Relaxed structures: amorphous Ge38Si27Te35

A learned potential made each cell by melting and quenching, and DFT then relaxed it at 0 K.

A cell of the glass, with its volume free (Ge38Si27Te35), relaxed in r2SCAN+rVV10:
100
Lattice="14.1432 0 0 0 14.1432 0 0 0 14.1432" pbc="T T T"
Si 10.232 11.218 0.039
Ge 3.448 6.098 0.454
Si 0.833 9.506 0.714
Te 0.071 1.435 0.767
Ge 8.778 12.961 0.791
Si 10.445 0.516 1.036
Si 2.273 11.375 1.036
Te 4.43 1.596 1.316
Ge 11.546 7.851 1.26
Ge 12.604 13.47 1.324
Te 7.065 4.32 1.691
Te 4.593 10.402 1.661
Ge 12.361 3.562 2.096
Te 10.638 10.136 2.299
Ge 2.114 1.044 2.379
Te 10.324 5.874 2.358
Ge 13.595 8.537 2.471
Ge 5.546 12.926 2.678
Si 3.041 6.352 2.843
Te 10.2 2.118 2.876
Si 5.339 3.287 2.946
Ge 1.841 12.846 2.857
Te 8.057 12.571 3.244
Te 0.535 6.197 3.391
Te 7.339 7.887 3.381
Ge 3.597 8.63 3.53
Ge 13.623 12.634 3.451
Ge 3.59 4.384 4.169
Ge 13.848 10.258 4.205
Ge 1.956 2.444 4.407
Ge 11.244 7.48 4.562
Te 6.556 1.965 4.893
Si 5.535 8.697 4.88
Ge 2.043 9.888 4.914
Si 2.796 12.11 4.878
Te 13.565 2.319 5.035
Si 5.079 12.482 5.066
Ge 8.92 8.018 5.454
Si 13.489 13.951 5.473
Si 4.899 0.41 6.115
Si 6.13 10.661 6.143
Te 11.885 5.445 6.183
Ge 0.25 6.169 6.21
Te 11.139 13.656 6.205
Si 2.709 1.2 6.311
Te 8.665 10.534 6.287
Si 4.229 4.97 6.428
Te 12.492 9.863 6.393
Ge 1.478 13.297 6.5
Ge 5.211 7.134 6.648
Si 6.024 3.422 7.005
Te 8.286 4.485 7.265
Ge 7.575 6.991 7.259
Ge 2.107 9.489 7.33
Si 0.061 8.272 7.418
Ge 2.074 4.971 7.598
Te 8.064 14.023 7.81
Ge 5.854 1.221 8.141
Si 4.1 8.498 8.258
Si 1.904 11.739 8.284
Te 2.08 2.508 8.396
Si 5.407 10.425 8.394
Ge 10.562 0.821 8.611
Te 10.579 8.484 9.026
Si 8.184 7.904 9.415
Ge 3.966 11.985 9.548
Ge 14.071 7.635 9.74
Te 11.591 4.472 9.76
Si 1.725 6.004 9.804
Te 14.05 11.649 9.771
Te 7.193 10.173 10.159
Te 10.48 12.68 10.218
Te 4.626 0.309 10.28
Ge 3.642 7.386 10.315
Te 13.785 0.886 10.738
Ge 11.893 6.935 10.662
Ge 7.838 13.593 10.736
Si 0.581 9.566 11.026
Te 8.042 6.046 11.082
Ge 13.271 3.379 11.437
Te 8.684 1.954 11.476
Ge 5.466 6.176 11.595
Ge 1.297 4.585 11.748
Si 2.725 9.034 11.785
Te 5 3.653 11.946
Ge 3.992 11.077 11.895
Si 11.907 13.836 11.954
Te 9.255 9.378 12.799
Ge 11.636 8.186 12.926
Si 10.588 1.37 12.996
Ge 13.423 9.956 13.028
Te 2.403 12.813 13.132
Ge 6.112 10.573 13.191
Te 0.066 6.337 13.323
Te 6.679 13.256 13.445
Te 11.548 3.707 13.492
Si 12.343 12.083 13.495
Ge 2.887 3.744 13.569
Si 2.065 7.871 13.744
Te 5.706 7.275 13.934

A cell of the glass, with its volume free (Ge38Si27Te35), relaxed in r2SCAN+rVV10:
100
Lattice="14.1864 0 0 0 14.1864 0 0 0 14.1864" pbc="T T T"
Te 1.699 12.222 0.242
Ge 7.4 9.271 0.571
Ge 14.167 8.551 0.9
Si 1.17 3.032 1.089
Te 3.535 6.221 1.122
Te 11.996 11.791 1.117
Si 4.111 11.852 1.076
Si 5.936 13.406 1.055
Te 11.795 7.535 1.311
Te 7.992 11.944 1.331
Si 12.109 5.021 1.726
Ge 12.516 0.094 1.849
Te 2.692 1.41 2.157
Si 1.352 6.865 2.233
Te 10.197 1.138 2.394
Ge 0.214 4.751 2.485
Ge 13.678 10.351 2.634
Si 1.146 12.12 2.744
Te 6.149 0.734 3.061
Te 5.109 8.117 3.437
Ge 3.435 11.791 3.428
Te 9.255 8.333 3.679
Ge 14.051 13.906 3.708
Si 11.118 5.005 3.859
Te 8.641 4.393 3.992
Te 4.675 3.925 4.292
Ge 1.357 1.458 4.397
Ge 1.324 8.035 4.429
Si 0.344 3.614 4.643
Ge 3.286 9.623 4.586
Si 4.595 13.599 4.609
Si 11.375 7.255 4.754
Ge 11.006 1.217 4.88
Ge 13.172 9.049 4.884
Ge 12.226 3.366 5.226
Ge 7.323 10.388 5.179
Ge 4.499 6.287 5.251
Te 12.173 13.074 5.307
Ge 8.329 6.577 5.381
Ge 3.049 0.669 5.995
Te 8.701 1.191 6.103
Si 2.287 6.612 6.159
Te 6.242 12.74 6.343
Si 1.487 4.454 6.528
Ge 3.535 3.097 6.562
Si 6.364 6.779 6.606
Te 9.557 11.02 6.574
Si 10.215 6.895 6.811
Si 6.25 9.062 6.991
Ge 3.948 9.677 6.967
Si 12.117 3.686 7.579
Ge 12.866 9.556 7.645
Te 14.07 0.774 7.79
Ge 4.31 11.885 7.927
Ge 2.288 13.286 7.912
Ge 2.598 7.99 8.1
Si 10.501 5.137 8.326
Ge 9.534 0.31 8.411
Si 0.035 4.433 8.408
Ge 11.654 1.551 8.506
Si 4.851 3.805 8.47
Si 10.861 8.446 8.459
Ge 6.61 5.437 8.569
Te 5.743 1.465 8.99
Si 0.442 8.486 9.001
Ge 9.123 9.997 8.984
Ge 2.824 1.269 9.052
Te 12.589 11.943 9.056
Si 6.835 9.341 9.24
Ge 8.589 4.32 9.486
Ge 9.973 12.275 9.63
Si 13.824 6.384 9.686
Ge 8.212 1.895 9.849
Si 11.522 6.618 9.791
Ge 0.258 2.502 9.934
Si 3.6 7.131 10.146
Te 5.683 11.418 10.138
Te 3.177 4.632 10.151
Ge 6.014 7.215 10.17
Te 1.872 11.728 10.809
Te 12.062 1.974 10.997
Si 1.034 9.363 11.092
Te 1.915 1.286 11.587
Ge 13.534 12.235 11.695
Si 8.698 5.094 11.803
Te 0.382 5.912 12.058
Te 10.748 6.529 12.185
Ge 8.341 1.214 12.251
Ge 2.436 7.747 12.269
Te 10.011 13.324 12.26
Te 6.544 6.18 12.536
Te 8.88 9.51 12.477
Te 13.122 9.584 12.478
Ge 7.634 11.809 12.739
Te 5.883 0.656 13.101
Ge 11.953 4.096 13.554
Te 9.169 3.382 13.702
Te 2.899 3.948 13.681
Te 4.913 9.966 13.82
Te 13.459 1.678 14.106

A cell of the glass, with its volume free (Ge38Si27Te35), relaxed in r2SCAN+rVV10:
100
Lattice="14.0111 0 0 0 14.0111 0 0 0 14.0111" pbc="T T T"
Ge 3.123 0.42 0.239
Si 4.684 10.04 0.152
Ge 4.686 12.513 0.437
Ge 8.901 8.872 0.507
Te 11.868 0.532 0.921
Ge 6.522 2.828 1.102
Ge 6.767 5.398 1.23
Te 1.542 7.119 1.243
Si 2.518 4.787 1.276
Ge 10.775 5.111 1.623
Si 3.729 8.35 1.645
Te 0.115 11.092 1.589
Te 6.751 9.738 1.762
Si 1.831 0.755 2.222
Te 0.655 3.165 2.221
Ge 6.615 12.794 2.213
Si 13.827 13.522 2.191
Te 11.974 7.444 2.342
Ge 5.467 6.959 2.654
Ge 9.891 8.879 2.802
Te 6.821 1.334 3.15
Te 4.195 4.588 3.124
Te 10.161 11.512 3.06
Te 8.888 4.412 3.568
Te 3.185 9.973 3.614
Te 3.145 13.91 4.169
Te 11.487 1.557 4.258
Si 13.172 13.632 4.414
Ge 6.329 7.814 4.785
Ge 8.827 7.796 4.801
Si 11.838 11.772 4.914
Te 12.65 5.75 5.005
Te 6.647 12.021 5.02
Si 5.271 9.99 5.101
Te 12.825 9.534 5.421
Ge 10.016 5.732 5.504
Si 1.131 13.579 5.731
Te 2.579 7.101 5.825
Te 2.409 3.24 5.855
Te 6.076 4.316 6.504
Si 5.146 6.651 6.519
Si 11.343 1.329 6.736
Te 9.075 9.593 6.689
Te 10.72 12.824 7.076
Si 1.432 1.367 7.195
Ge 13.216 4.576 7.293
Ge 1.014 11.761 7.341
Ge 4.43 10.014 7.385
Ge 1.6 5.224 7.526
Ge 2.018 9.444 7.525
Te 9.163 2.43 7.619
Ge 11.448 8.448 7.564
Te 5.844 13.925 7.609
Ge 13.29 2.186 7.764
Ge 9.193 5.209 7.886
Ge 5.474 8.065 8.424
Si 12.849 12.151 8.435
Ge 5.269 3.758 8.942
Si 7.675 9.112 8.887
Ge 4.727 11.914 8.921
Si 2.502 0.79 9.236
Ge 1 7.816 9.177
Te 11.649 5.481 9.263
Ge 3.187 4.971 9.405
Ge 12.072 10.118 9.398
Ge 8.23 11.493 9.369
Ge 2.332 12.401 9.409
Ge 4.815 1.381 9.495
Ge 13.188 1.939 10.134
Te 3.529 7.43 10.23
Ge 9.682 2.087 10.259
Si 12.721 13.622 10.27
Te 9.183 7.879 10.487
Te 7.047 4.776 10.585
Si 0.086 9.561 10.635
Si 10.007 10.33 10.695
Si 6.287 11.523 10.788
Te 10.26 13.663 10.85
Si 1.395 1.927 10.912
Si 11.573 3.461 10.929
Si 2.16 4.059 11.366
Si 7.689 2.527 11.498
Ge 1.823 11.076 11.523
Si 5.781 1.192 11.736
Te 0.289 5.644 11.8
Te 6.026 9.367 12.055
Ge 13.983 12.637 12.067
Si 6.176 13.016 12.563
Te 12.937 8.737 12.78
Ge 1.067 0.688 12.903
Ge 12.236 4.435 13.134
Ge 10.013 10.742 13.121
Si 3.527 4.139 13.273
Te 5.014 6.153 13.305
Ge 12.502 11.244 13.53
Si 4.705 2.157 13.607
Te 8.845 2.679 13.723
Te 8.98 6.231 13.824
Ge 13.491 2.354 13.913
Te 8.452 12.853 13.878

A cell of the glass, with its volume free (Ge38Si27Te35), relaxed in r2SCAN+rVV10:
100
Lattice="14.078 0 0 0 14.078 0 0 0 14.078" pbc="T T T"
Ge 5.718 8.116 0.094
Te 4.494 10.419 0.079
Te 11.892 4.769 0.465
Si 8.099 8.385 0.504
Ge 13.009 7.095 0.783
Te 1.464 6.441 1.008
Te 13.827 11.236 1.086
Ge 8.061 4.855 1.169
Si 5.681 4.573 1.494
Te 8.967 10.634 1.539
Si 8.935 2.638 1.685
Ge 6.494 13.456 1.995
Ge 4.993 6.77 2.071
Ge 13.992 1.268 2.293
Ge 8.627 6.952 2.338
Si 4.15 13.743 2.305
Te 11.139 13.755 2.402
Si 12.609 3.335 2.473
Ge 3.636 10.088 2.51
Te 2.078 3.128 2.557
Ge 2.83 7.74 2.791
Si 7.33 1.431 2.878
Te 12.49 8.619 2.86
Si 10.753 2.078 2.998
Si 5.754 3.089 3.328
Si 7.256 11.617 3.351
Ge 2.695 12.181 3.364
Si 3.916 1.654 3.534
Ge 0.164 12.642 3.504
Si 6.667 7.649 3.551
Si 10.447 7.52 3.797
Ge 5.727 9.84 3.8
Te 13.148 4.705 4.509
Ge 10.849 11.744 4.748
Ge 8.017 0.719 5.076
Te 1.937 6.821 5.062
Si 8.496 12.431 5.166
Ge 10.064 2.036 5.306
Ge 6.747 4.32 5.258
Si 10.993 5.798 5.284
Te 9.444 9.297 5.271
Te 0.545 10.675 5.453
Si 6.262 6.607 5.553
Te 13.819 1.224 5.706
Si 9.213 4.244 5.673
Si 2.941 11.502 5.652
Si 4.016 1.243 5.862
Ge 4.677 9.842 6.043
Ge 4.141 7.435 6.248
Te 2.881 3.418 6.616
Si 6.239 1.247 6.655
Si 11.57 1.011 6.937
Si 3.123 13.42 6.963
Ge 11.272 12.696 7.078
Ge 11.859 9.3 7.211
Si 6.567 3.42 7.513
Te 11.923 6.587 7.49
Ge 7.745 11.805 7.454
Ge 0.969 0.021 7.645
Te 7.586 7.337 7.617
Ge 6.415 9.743 7.762
Te 8.95 4.138 8.188
Si 6.41 13.642 8.233
Ge 13.389 12.401 8.351
Ge 1.466 2.315 8.614
Ge 4.083 6.774 8.623
Si 9.738 11.919 8.809
Te 0.063 9.912 8.954
Te 4.178 13.009 9.244
Ge 11.464 1.792 9.277
Ge 5.299 4.585 9.312
Te 1.63 6.57 9.408
Te 10.279 9.554 9.436
Te 13.468 3.551 9.481
Te 7.857 0.964 9.745
Te 4.853 9.041 9.932
Te 3.484 2.827 10.405
Te 12.594 13.655 10.516
Si 8.781 12.931 10.716
Ge 12.745 10.51 11.269
Ge 6.339 5.139 11.601
Te 1.37 11.497 11.643
Te 9.899 3.51 11.745
Te 7.029 11.379 11.699
Ge 2.603 6.862 11.892
Ge 5.109 7.208 11.939
Te 13.193 7.852 12.282
Ge 2.624 4.294 12.534
Te 9.294 7.666 12.461
Si 8.415 5.305 12.82
Te 9.999 13.63 12.931
Te 6.132 1.515 13.153
Ge 1.517 8.863 13.202
Ge 5.013 3.939 13.349
Ge 8.761 1.895 13.465
Te 13.751 1.127 13.583
Si 0.902 12.879 13.704
Te 3.363 13.653 13.927
Ge 2.148 2.244 13.995
Ge 7.708 12.457 14.039

A cell of the glass, with its volume free (Ge38Si27Te35), relaxed in r2SCAN+rVV10:
100
Lattice="14.1834 0 0 0 14.1834 0 0 0 14.1834" pbc="T T T"
Te 14.122 11.467 0.055
Ge 5.561 5.953 0.311
Ge 13.376 6.433 0.375
Te 11.59 8.605 0.538
Ge 6.012 11.518 0.822
Ge 4.403 3.841 0.922
Te 9.774 12.441 0.881
Te 7.735 4.738 0.953
Si 5.241 1.54 1.135
Si 3.632 11.105 1.154
Ge 3.078 0.462 1.333
Te 11.826 4.356 1.31
Ge 2.858 8.844 1.26
Ge 12.381 13.454 1.412
Si 4.927 7.683 1.814
Te 6.91 9.281 2.052
Te 1.342 2.303 2.466
Ge 2.557 12.631 2.688
Ge 0.099 12.696 3.047
Ge 6.595 12.71 2.994
Ge 11.879 9.375 3.07
Si 6.192 0.946 3.185
Ge 3.572 3.612 3.239
Te 8.341 2.269 3.326
Si 8.997 12.632 3.294
Te 11.887 1.302 3.425
Si 1.656 8.858 3.351
Te 0.641 6.547 3.7
Te 11.096 7.026 3.935
Ge 14.011 10.361 3.877
Si 4.66 7.079 4.029
Si 9.707 0.42 4.34
Si 2.891 5.582 4.337
Ge 5.612 10.862 4.416
Te 9.96 10.615 4.456
Si 4.741 2.001 4.692
Ge 3.671 9.13 4.719
Si 13.441 14.071 4.898
Ge 0.921 1.55 4.996
Te 6.791 6.639 5.25
Te 3.286 12.418 5.215
Si 3.042 0.696 5.572
Te 10.203 4.291 6.43
Ge 0.417 3.503 6.457
Te 14.012 10.1 6.48
Te 6.071 3.037 6.611
Ge 10.779 6.875 6.554
Te 7.024 10.586 6.58
Te 2.608 4.904 6.721
Te 9.901 0.415 6.836
Si 6.078 8.292 7.082
Ge 12.434 13.835 7.099
Te 3.579 8.751 7.276
Ge 11.891 11.414 7.641
Ge 12.471 4.284 7.673
Te 13.13 6.81 7.758
Ge 2.97 0.855 7.906
Si 1.168 2.298 8.394
Te 9.607 8.499 8.351
Si 5.128 1.624 8.516
Si 13.437 1.037 8.871
Te 6.597 13.824 8.866
Ge 7.2 7.564 9.09
Te 2.314 12.818 9.1
Te 7.565 4.895 9.24
Si 12.183 2.846 9.675
Te 2.047 6.003 9.921
Te 9.001 11.29 9.887
Si 2.224 3.49 10.144
Te 13.208 11.406 10.115
Te 9.845 1.842 10.239
Si 0.205 13.7 10.314
Ge 4.444 2.646 10.567
Ge 5.001 12.575 10.646
Ge 9.984 5.654 10.686
Ge 5.987 4.417 11.293
Ge 6.674 8.517 11.334
Si 12.956 3.87 11.686
Te 2.827 9.907 11.703
Ge 10.946 11.389 11.697
Si 4.538 0.551 11.844
Te 12.7 6.369 11.818
Si 0.879 2.954 11.936
Ge 10.712 13.912 11.921
Si 9.702 3.568 12.135
Ge 5.196 6.565 12.168
Te 7.28 11.508 12.34
Si 0.444 0.677 12.385
Ge 2.723 6.414 12.412
Te 8.861 7.444 12.379
Ge 13.524 9.291 12.821
Ge 7.476 3.299 12.931
Si 2.581 0.034 13.169
Ge 8.439 13.768 13.153
Ge 6.431 1.079 13.314
Si 11.617 3.013 13.402
Si 1.618 8.339 13.403
Ge 2.432 11.836 13.416
Ge 12.382 0.727 13.495
Te 1.824 4.351 13.918

A cell of the glass, with its volume free (Ge38Si27Te35), relaxed in r2SCAN+rVV10:
100
Lattice="14.1913 0 0 0 14.1913 0 0 0 14.1913" pbc="T T T"
Ge 9.071 7.151 0.004
Te 0.22 13.688 0.117
Te 0.837 6.955 0.396
Te 10.107 0.623 0.471
Te 13.075 3.44 0.544
Te 6.431 11.892 0.67
Ge 6.211 9.27 0.899
Te 8.975 4.732 0.998
Ge 12.613 0.938 1.239
Ge 9.171 11.413 1.235
Si 12.672 7.693 1.349
Si 8.526 8.947 1.516
Si 2.545 10.455 1.774
Ge 3.111 12.902 1.986
Te 12.709 10.067 2.128
Te 3.479 1.924 2.33
Te 4.224 8.712 2.535
Si 1.389 5.749 2.67
Si 13.645 4.36 2.789
Ge 3.451 4.487 2.994
Te 5.864 5.503 3.075
Si 9.824 5.754 3.125
Ge 12.142 6.182 3.186
Ge 0.862 9.695 3.33
Ge 13.423 0.506 3.545
Ge 7.627 2.558 3.54
Te 8.785 8 3.835
Ge 1.371 13.395 3.802
Te 8.576 0.01 3.895
Te 4.863 12.604 4.081
Ge 0.938 7.457 4.344
Si 13.509 2.721 4.482
Si 4.362 0.839 4.571
Te 11.95 13.101 4.982
Te 9.395 4.188 5.14
Ge 2.901 4.411 5.336
Si 12.911 7.108 5.291
Te 0.819 11.279 5.326
Si 6.066 2.195 5.425
Si 2.284 0.595 5.585
Ge 6.428 5.969 5.634
Si 1.284 2.708 5.761
Ge 11.618 2.835 6.01
Si 2.404 6.639 6.036
Te 4.602 7.946 6.208
Si 5.034 4.087 6.313
Te 11.781 9.158 6.29
Si 8.784 14.107 6.389
Si 11.007 0.583 6.646
Te 8.331 11.704 7.035
Si 7.179 1.335 7.26
Ge 13.058 6.172 7.551
Te 1.814 13.436 7.762
Si 0.639 2.962 7.959
Si 12.629 3.84 8.001
Si 1.233 6.515 8.021
Te 8.203 7.823 7.975
Te 8.229 3.399 8.328
Ge 4.47 3.975 8.618
Te 1.196 8.999 8.612
Ge 5.701 7.864 8.672
Ge 12.196 8.273 8.806
Te 5.73 14.158 8.821
Ge 11.774 0.164 8.915
Ge 2.112 4.492 8.977
Te 5.178 10.389 9.249
Te 11.916 11.718 9.156
Si 1.225 1.143 9.301
Ge 9.226 11.914 9.477
Si 4.947 2.067 10
Ge 5.084 5.873 10.035
Si 12.388 3.378 10.296
Ge 9.403 8.374 10.281
Si 2.891 10.006 10.253
Ge 9.757 14.19 10.313
Ge 13.384 1.128 10.543
Ge 8.692 2.166 10.565
Ge 1.373 11.889 10.714
Si 2.953 1.297 10.918
Ge 8.149 10.456 11.216
Si 1.672 4.644 11.284
Te 13.516 5.468 11.275
Ge 6.596 2.591 11.667
Te 10.344 3.822 11.687
Ge 3.272 6.367 11.67
Ge 6.628 5.071 11.806
Ge 7.975 7.133 11.967
Ge 13.221 13.292 12.013
Te 3.335 13.218 12.102
Ge 3.426 8.742 12.21
Ge 6.286 12.829 12.243
Te 0.047 10.226 12.479
Ge 10.784 13.547 12.491
Te 2.105 2.721 12.835
Ge 5.824 8.273 12.854
Te 10.2 10.989 12.967
Te 11.49 7.483 13.348
Te 6.365 1.008 13.679
Te 4.899 5.785 13.73
Si 1.873 9.365 13.969
